Relaxed structures: Fm-3m Ag(100) on Fm-3m SrSe(100)

9 cells of Ag(100) on 4 of SrSe(100), with [01-1] along [011]; the film is strained by +2.1% and +2.1% in the plane and −2.9% along its normal. The learned potential PET-MAD placed the film on the substrate, for up to three pairs of terminations. DFT then relaxed up to 6 Å on each side of the interface, with the rest of the substrate held and the rest of the film rigid, and the same atoms of each slab alone.

The interface (Ag54Se24Sr24), relaxed in r2SCAN+rVV10:
102
Lattice="8.8405 0 0 0 8.8405 0 0 0 43.2" pbc="T T F"
Se 0.001 0.004 7.454
Se 4.421 0.004 7.454
Sr 2.212 2.214 7.536
Sr 6.632 2.214 7.536
Se 0.001 4.425 7.454
Se 4.421 4.425 7.454
Sr 2.212 6.634 7.536
Sr 6.632 6.634 7.536
Sr 0.005 0.005 10.573
Sr 4.425 0.005 10.573
Se 2.211 2.214 10.598
Se 6.631 2.214 10.598
Sr 0.005 4.425 10.573
Sr 4.425 4.425 10.573
Se 2.211 6.634 10.598
Se 6.631 6.634 10.598
Se 0 0 13.709
Se 4.42 0 13.709
Sr 2.21 2.21 13.709
Sr 6.63 2.21 13.709
Se 0 4.42 13.709
Se 4.42 4.42 13.709
Sr 2.21 6.63 13.709
Sr 6.63 6.63 13.709
Sr 0 0 16.835
Sr 4.42 0 16.835
Se 2.21 2.21 16.835
Se 6.63 2.21 16.835
Sr 0 4.42 16.835
Sr 4.42 4.42 16.835
Se 2.21 6.63 16.835
Se 6.63 6.63 16.835
Se 4.421 0.001 19.947
Se 0 4.421 19.947
Se 4.42 4.421 19.924
Sr 2.21 6.631 19.949
Se 0 0.001 19.973
Sr 2.211 2.211 19.95
Sr 6.63 2.211 19.951
Sr 6.631 6.631 19.951
Sr 4.421 0 23.046
Sr 0.001 4.42 23.047
Sr 4.42 4.422 23.001
Sr 0 0.001 23.103
Se 2.225 2.223 23.06
Se 6.617 2.225 23.063
Se 2.223 6.619 23.058
Se 6.618 6.617 23.06
Ag 2.88 2.916 25.735
Ag 5.927 2.915 25.737
Ag 2.883 5.955 25.732
Ag 5.924 5.959 25.736
Ag 2.894 0.017 25.997
Ag 5.904 0.017 26.004
Ag 8.822 2.94 26.006
Ag 8.823 5.941 26
Ag 8.819 0.02 26.2
Ag 4.403 4.436 27.648
Ag 4.399 1.557 27.818
Ag 1.526 4.44 27.818
Ag 7.279 4.441 27.821
Ag 4.399 7.315 27.816
Ag 1.506 1.543 27.938
Ag 7.295 1.544 27.94
Ag 1.505 7.334 27.936
Ag 7.296 7.333 27.939
Ag 2.958 0.018 29.861
Ag 5.842 0.017 29.86
Ag 8.821 0.018 29.863
Ag 2.96 2.999 29.86
Ag 5.839 2.998 29.861
Ag 8.821 2.997 29.861
Ag 2.96 5.879 29.86
Ag 5.839 5.878 29.861
Ag 8.822 5.881 29.861
Ag 1.453 1.491 31.882
Ag 4.4 1.491 31.882
Ag 7.347 1.491 31.882
Ag 1.453 4.438 31.882
Ag 4.4 4.438 31.882
Ag 7.347 4.438 31.882
Ag 1.453 7.385 31.882
Ag 4.4 7.385 31.882
Ag 7.347 7.385 31.882
Ag 2.924 0.016 33.875
Ag 5.871 0.016 33.875
Ag 8.818 0.016 33.875
Ag 2.924 2.963 33.875
Ag 5.871 2.963 33.875
Ag 8.818 2.963 33.875
Ag 2.924 5.91 33.875
Ag 5.871 5.91 33.875
Ag 8.818 5.91 33.875
Ag 1.449 1.492 35.818
Ag 4.396 1.492 35.818
Ag 7.343 1.492 35.818
Ag 1.449 4.439 35.818
Ag 4.396 4.439 35.818
Ag 7.343 4.439 35.818
Ag 1.449 7.386 35.818
Ag 4.396 7.386 35.818
Ag 7.343 7.386 35.818

The strained slab of Fm-3m Ag(100) alone (Ag54), relaxed in r2SCAN+rVV10:
54
Lattice="8.8405 0 0 0 8.8405 0 0 0 23.04" pbc="T T F"
Ag 2.917 0.016 6.574
Ag 5.864 0.016 6.574
Ag 8.811 0.016 6.574
Ag 2.917 2.963 6.574
Ag 5.864 2.963 6.574
Ag 8.811 2.963 6.574
Ag 2.917 5.91 6.574
Ag 5.864 5.91 6.574
Ag 8.811 5.91 6.574
Ag 1.444 1.489 8.508
Ag 4.391 1.489 8.508
Ag 7.338 1.489 8.508
Ag 1.444 4.436 8.508
Ag 4.391 4.436 8.508
Ag 7.338 4.436 8.508
Ag 1.444 7.383 8.508
Ag 4.391 7.383 8.508
Ag 7.338 7.383 8.508
Ag 2.918 0.016 10.497
Ag 5.865 0.016 10.497
Ag 8.812 0.016 10.497
Ag 2.918 2.962 10.497
Ag 5.865 2.962 10.497
Ag 8.812 2.962 10.497
Ag 2.918 5.909 10.497
Ag 5.865 5.909 10.497
Ag 8.812 5.909 10.497
Ag 1.445 1.489 12.51
Ag 4.392 1.489 12.51
Ag 7.339 1.489 12.51
Ag 1.445 4.436 12.51
Ag 4.392 4.436 12.51
Ag 7.339 4.436 12.51
Ag 1.445 7.383 12.51
Ag 4.392 7.383 12.51
Ag 7.339 7.383 12.51
Ag 2.916 0.014 14.503
Ag 5.863 0.014 14.503
Ag 8.81 0.014 14.503
Ag 2.916 2.961 14.503
Ag 5.863 2.961 14.503
Ag 8.81 2.961 14.503
Ag 2.916 5.908 14.503
Ag 5.863 5.908 14.503
Ag 8.81 5.908 14.503
Ag 1.442 1.49 16.446
Ag 4.388 1.49 16.446
Ag 7.335 1.49 16.446
Ag 1.442 4.436 16.446
Ag 4.388 4.436 16.446
Ag 7.335 4.436 16.446
Ag 1.442 7.383 16.446
Ag 4.388 7.383 16.446
Ag 7.335 7.383 16.446
